Relaxed structures from a DFT study of AlHMe2 adsorbed on bare CoSi2(111), ending in a Si-Co-Si trilayer

They can include metastable forms and reference structures, such as a clean host or a free molecule. Learned potentials proposed many of the starting structures, and made any amorphous part.

A slab (1 Al, 2 C, 27 Co, 7 H and 54 Si atoms), relaxed in rev-vdW-DF2 with the first 27 atoms held:
91
Lattice="11.3464 0 0 -5.6732 9.8263 0 0 0 29.2262" pbc="T T F"
Si 0 0 5.039
Si 3.782 0 5.039
Si 7.564 0 5.039
Si -1.891 3.275 5.039
Si 1.891 3.275 5.039
Si 5.673 3.275 5.039
Si -3.782 6.551 5.039
Si 0 6.551 5.039
Si 3.782 6.551 5.039
Co 0 2.184 5.811
Co 3.782 2.184 5.811
Co 7.565 2.184 5.811
Co -1.891 5.459 5.811
Co 1.891 5.459 5.811
Co 5.673 5.459 5.811
Co -3.782 8.735 5.811
Co 0 8.735 5.811
Co 3.782 8.735 5.811
Si 1.891 1.091 6.583
Si 5.673 1.091 6.583
Si 9.455 1.091 6.583
Si 0 4.367 6.583
Si 3.782 4.367 6.583
Si 7.564 4.367 6.583
Si -1.891 7.642 6.583
Si 1.891 7.642 6.583
Si 5.673 7.642 6.583
Si -0.006 2.174 8.111
Si 3.799 2.184 8.11
Si 7.564 2.174 8.092
Si -1.883 5.461 8.104
Si 1.899 5.473 8.099
Si 5.662 5.462 8.098
Si -3.786 8.725 8.104
Si 0.007 8.741 8.093
Si 3.781 8.734 8.075
Co 1.899 1.082 8.898
Co 9.442 1.065 8.929
Co 0.01 4.372 8.929
Co 3.783 4.374 8.932
Co 7.563 4.361 8.911
Co -1.879 7.641 8.933
Co 5.65 7.643 8.915
Co 1.905 7.663 8.892
Co 5.692 1.086 8.952
Si 9.458 3.267 9.644
Si 7.558 6.55 9.636
Si 0.009 0 9.714
Si 3.784 0.002 9.728
Si 1.899 3.26 9.718
Si 5.671 3.275 9.729
Si 3.778 6.546 9.746
Si 0.015 6.553 9.716
Si 7.565 0.003 9.762
Si 1.915 7.685 11.123
Si 1.901 1.075 11.202
Si 9.434 1.053 11.234
Si 3.79 4.375 11.243
Si 7.574 4.401 11.227
Si 5.635 7.63 11.217
Si 5.705 1.082 11.262
Si 0.003 4.386 11.258
Si -1.853 7.61 11.259
Co 9.447 3.244 11.919
Co 7.545 6.577 11.916
Co 0.013 0.006 12.033
Co 1.898 3.23 12.033
Co 5.693 3.278 12.049
Co 0.112 6.587 12.047
Co 3.779 0.008 12.05
Co 3.707 6.577 12.131
Co 1.905 9.746 12.261
Si -0.004 2.181 12.662
Si 3.788 2.185 12.712
Si 7.578 2.22 12.679
Si 1.889 5.312 12.734
Si -1.878 5.46 12.707
Si 5.662 5.478 12.676
Si -3.783 8.74 12.675
Si -0.104 8.741 12.72
Si 3.909 8.747 12.744
H 7.587 0.795 13.608
Al 1.893 7.573 13.888
C -1.958 5.443 14.609
H 8.475 4.926 14.94
H -1.076 4.917 15.005
H -1.966 6.477 14.983
C 1.87 7.658 15.85
H 0.848 7.519 16.234
H 2.242 8.632 16.201
H 2.51 6.87 16.274

A slab (1 Al, 2 C, 27 Co, 7 H and 54 Si atoms), relaxed in vdW-DF2 with the first 27 atoms held:
91
Lattice="11.6053 0 0 -5.8027 10.0505 0 0 0 29.8932" pbc="T T F"
Si 0 0 5.154
Si 3.869 0 5.154
Si 7.737 0 5.154
Si -1.934 3.35 5.154
Si 1.934 3.35 5.154
Si 5.802 3.35 5.154
Si -3.869 6.7 5.154
Si 0 6.7 5.154
Si 3.869 6.7 5.154
Co 0 2.234 5.944
Co 3.869 2.234 5.944
Co 7.737 2.234 5.944
Co -1.934 5.584 5.944
Co 1.934 5.584 5.944
Co 5.802 5.584 5.944
Co -3.869 8.934 5.944
Co 0 8.934 5.944
Co 3.869 8.934 5.944
Si 1.934 1.116 6.733
Si 5.802 1.116 6.733
Si 9.671 1.116 6.733
Si 0 4.466 6.733
Si 3.869 4.466 6.733
Si 7.737 4.466 6.733
Si -1.934 7.817 6.733
Si 1.934 7.817 6.733
Si 5.802 7.817 6.733
Si 3.869 8.934 8.245
Si -0.005 2.219 8.294
Si 3.886 2.232 8.293
Si 7.743 2.219 8.272
Si -1.922 5.585 8.291
Si 1.944 5.599 8.277
Si 5.789 5.591 8.28
Si -3.875 8.924 8.285
Si 0.01 8.941 8.271
Co 1.943 1.103 9.111
Co 9.663 1.083 9.14
Co 0.019 4.467 9.142
Co 3.866 4.473 9.143
Co 7.734 4.458 9.11
Co -1.921 7.819 9.146
Co 1.952 7.839 9.086
Co 5.774 7.823 9.124
Co 5.824 1.109 9.166
Si 7.729 6.695 9.84
Si 9.674 3.342 9.85
Si 0.018 6.701 9.938
Si 0.014 0 9.965
Si 3.87 0.007 9.974
Si 7.741 0.002 10.004
Si 1.948 3.327 9.969
Si 5.798 3.349 9.957
Si 3.865 6.694 9.984
Si 1.965 7.868 11.362
Si 1.949 1.093 11.477
Si 5.852 1.107 11.535
Si 9.646 1.07 11.503
Si 0.011 4.482 11.539
Si 3.88 4.475 11.515
Si 7.745 4.521 11.486
Si -1.876 7.786 11.537
Si 5.752 7.803 11.485
Co 9.657 3.313 12.171
Co -3.885 6.746 12.161
Co 0.012 0.003 12.34
Co 1.946 3.297 12.338
Co 5.832 3.353 12.324
Co 0.135 6.735 12.307
Co 3.879 0.008 12.351
Co 3.784 6.724 12.412
Co 1.956 9.949 12.546
Si -0.005 2.232 12.982
Si 3.881 2.235 13.032
Si 7.753 2.281 12.995
Si -1.92 5.587 12.971
Si 5.796 5.606 12.984
Si -0.104 8.929 13.048
Si -3.861 8.953 13
Si 1.933 5.42 13.07
Si 4.004 8.935 13.075
H 7.77 0.882 13.881
Al 1.936 7.73 14.181
C -1.993 5.572 14.894
H -2.9 5.066 15.231
H -1.121 5.044 15.29
H -1.993 6.597 15.272
C 1.905 7.801 16.158
H 0.958 7.408 16.542
H 2.015 8.83 16.511
H 2.719 7.205 16.579

A slab (27 Co and 54 Si atoms), relaxed in rev-vdW-DF2 with the first 27 atoms held:
81
Lattice="11.3464 0 0 -5.6732 9.8263 0 0 0 29.2262" pbc="T T F"
Si 0 0 5.039
Si 3.782 0 5.039
Si 7.564 0 5.039
Si -1.891 3.275 5.039
Si 1.891 3.275 5.039
Si 5.673 3.275 5.039
Si -3.782 6.551 5.039
Si 0 6.551 5.039
Si 3.782 6.551 5.039
Co 0 2.184 5.811
Co 3.782 2.184 5.811
Co 7.565 2.184 5.811
Co -1.891 5.459 5.811
Co 1.891 5.459 5.811
Co 5.673 5.459 5.811
Co -3.782 8.735 5.811
Co 0 8.735 5.811
Co 3.782 8.735 5.811
Si 1.891 1.091 6.583
Si 5.673 1.091 6.583
Si 9.455 1.091 6.583
Si 0 4.367 6.583
Si 3.782 4.367 6.583
Si 7.564 4.367 6.583
Si -1.891 7.642 6.583
Si 1.891 7.642 6.583
Si 5.673 7.642 6.583
Si 0.004 2.182 8.103
Si 3.786 2.18 8.102
Si 7.569 2.182 8.102
Si -1.887 5.457 8.103
Si 1.895 5.456 8.102
Si 5.677 5.456 8.102
Si -3.778 8.732 8.102
Si 0.005 8.732 8.102
Si 3.786 8.732 8.102
Co 1.895 1.089 8.916
Co 5.678 1.089 8.916
Co 9.46 1.09 8.916
Co 0.004 4.365 8.916
Co 3.786 4.363 8.917
Co 7.568 4.365 8.916
Co -1.887 7.641 8.916
Co 1.896 7.64 8.916
Co 5.677 7.64 8.916
Si -1.887 3.273 9.725
Si 1.895 3.272 9.726
Si 5.678 3.272 9.726
Si -3.778 6.549 9.725
Si 0.004 6.549 9.725
Si 3.786 6.547 9.726
Si -5.67 9.823 9.725
Si -1.887 9.825 9.726
Si 1.896 9.823 9.725
Si 1.9 1.086 11.232
Si 5.683 1.086 11.232
Si 9.464 1.087 11.232
Si 0.01 4.363 11.232
Si 3.791 4.362 11.232
Si 7.573 4.363 11.232
Si -1.882 7.637 11.232
Si 1.9 7.638 11.232
Si 5.682 7.638 11.232
Co -1.883 3.272 12.037
Co 1.899 3.271 12.038
Co 5.681 3.271 12.038
Co -3.775 6.547 12.038
Co 0.008 6.547 12.037
Co 3.79 6.546 12.037
Co -5.666 9.822 12.037
Co -1.883 9.822 12.038
Co 1.899 9.822 12.037
Si 0.004 2.182 12.727
Si 3.787 2.181 12.727
Si 7.569 2.182 12.726
Si -1.887 5.457 12.726
Si 1.896 5.456 12.726
Si 5.677 5.456 12.726
Si -3.778 8.733 12.726
Si 0.005 8.733 12.726
Si 3.787 8.732 12.726
